Relaxed structures from a DFT study of Mn at the coincidence interface of Cu(111) with O-terminated α-quartz SiO2(0001)

They can include metastable forms and reference structures, such as a clean host or a free molecule. Learned potentials proposed many of the starting structures, and made any amorphous part.

A slab (Cu87O36Si15), relaxed in r2SCAN with the first 21 atoms held:
138
Lattice="7.585 4.3792 0 -7.585 4.3792 0 0 0 38.24" pbc="T T F"
Si -5.202 5.273 15.037
Si -0.145 5.273 15.037
Si 4.911 5.273 15.037
O -5.682 3.957 15.834
O -0.626 3.957 15.834
O 4.431 3.957 15.834
O -2.486 2.061 16.173
O 2.571 2.061 16.173
O 0.042 6.44 16.173
Cu -2.304 3.803 17.198
Cu 2.752 3.803 17.198
Cu 0.224 8.182 17.198
Cu -1.096 1.52 17.548
Cu -3.625 5.899 17.548
Cu 1.432 5.899 17.548
Cu 1.357 1.556 17.64
Cu -4.838 3.718 17.564
Cu 0.218 3.717 17.564
Cu 5.275 3.717 17.564
Cu -1.172 5.935 17.64
Cu 3.885 5.936 17.64
O -0.528 1.843 6.502
O -3.057 6.225 6.502
O 2 6.224 6.502
O -0.757 3.022 7.576
O 4.298 3.024 7.579
O 1.77 7.402 7.579
Si -0.22 1.566 8.066
Si -2.749 5.947 8.067
Si 2.308 5.946 8.067
O 1.272 1.4 8.598
O -1.257 5.78 8.598
O 3.8 5.779 8.598
O -3.754 5.07 8.973
O 1.303 5.069 8.973
O 6.36 5.071 8.974
Si -5.202 5.305 9.664
Si -0.145 5.305 9.663
Si 4.911 5.305 9.664
O -5.661 3.916 10.356
O -0.604 3.916 10.355
O 4.453 3.916 10.356
O -2.517 2.098 10.774
O 2.54 2.098 10.773
O 0.012 6.476 10.773
Si -1.569 3.215 11.454
Si 3.488 3.215 11.454
Si 0.959 7.594 11.454
O -2.507 4.339 12.132
O 2.549 4.339 12.132
O 0.021 8.718 12.132
O -0.624 2.503 12.556
O -3.152 6.883 12.557
O 1.904 6.882 12.557
Si -0.14 1.124 13.243
Si -2.667 5.504 13.243
Si 2.389 5.504 13.243
O 1.289 1.38 13.95
O -1.238 5.76 13.949
O 3.818 5.76 13.949
O -3.767 5.026 14.327
O 1.29 5.026 14.328
O 6.346 5.026 14.327
Cu 0.136 0.807 19.529
Cu -1.119 3.026 19.55
Cu -2.391 5.187 19.53
Cu 2.665 5.185 19.529
Cu 1.409 7.404 19.549
Cu -3.62 3.043 19.562
Cu 1.434 3.043 19.563
Cu 3.939 3.023 19.551
Cu -4.901 5.198 19.614
Cu 0.158 5.197 19.616
Cu 5.212 5.196 19.614
Cu -1.093 7.424 19.564
Cu -2.378 2.295 21.625
Cu 0.148 2.288 21.622
Cu 2.678 2.295 21.625
Cu -6.182 4.48 21.626
Cu -3.634 4.482 21.645
Cu -1.123 4.481 21.632
Cu 3.931 4.477 21.633
Cu -2.376 6.667 21.621
Cu 0.15 6.674 21.625
Cu 2.679 6.666 21.614
Cu 1.423 4.479 21.652
Cu 6.476 4.484 21.652
Cu -1.118 1.567 23.706
Cu 1.415 1.562 23.691
Cu -2.373 3.75 23.7
Cu 2.682 3.743 23.713
Cu -4.907 3.75 23.679
Cu 0.149 3.75 23.695
Cu 5.206 3.75 23.695
Cu -3.639 5.945 23.693
Cu -1.107 5.943 23.7
Cu 1.416 5.943 23.693
Cu 3.945 5.939 23.69
Cu 0.153 8.129 23.7
Cu -3.641 3.021 25.744
Cu -4.904 5.211 25.745
Cu 1.418 7.401 25.75
Cu 0.148 0.835 25.759
Cu -1.113 3.027 25.776
Cu 1.411 3.015 25.77
Cu 3.949 3.017 25.776
Cu -2.371 5.215 25.757
Cu 0.159 5.209 25.77
Cu 2.681 5.206 25.758
Cu 5.202 5.209 25.772
Cu -1.11 7.407 25.769
Cu -2.384 2.3 27.825
Cu 0.144 2.291 27.839
Cu 2.684 2.28 27.824
Cu -6.168 4.486 27.802
Cu -3.629 4.485 27.8
Cu -1.102 4.495 27.834
Cu 1.43 4.471 27.835
Cu 3.941 4.472 27.838
Cu 6.473 4.495 27.837
Cu -2.357 6.67 27.835
Cu 0.168 6.679 27.82
Cu 2.686 6.666 27.801
Cu -4.897 3.753 29.798
Cu -1.14 1.581 29.908
Cu 1.383 1.584 29.88
Cu 2.685 3.716 29.908
Cu -2.331 3.774 29.876
Cu 0.156 3.752 29.881
Cu 5.213 3.752 29.881
Cu 1.419 5.899 29.873
Cu 3.949 5.898 29.88
Cu -3.598 5.966 29.874
Cu -1.076 5.96 29.904
Cu 0.119 8.151 29.878
Cu -3.668 3.05 31.735
Cu -4.891 5.165 31.735
Cu 1.473 7.425 31.733
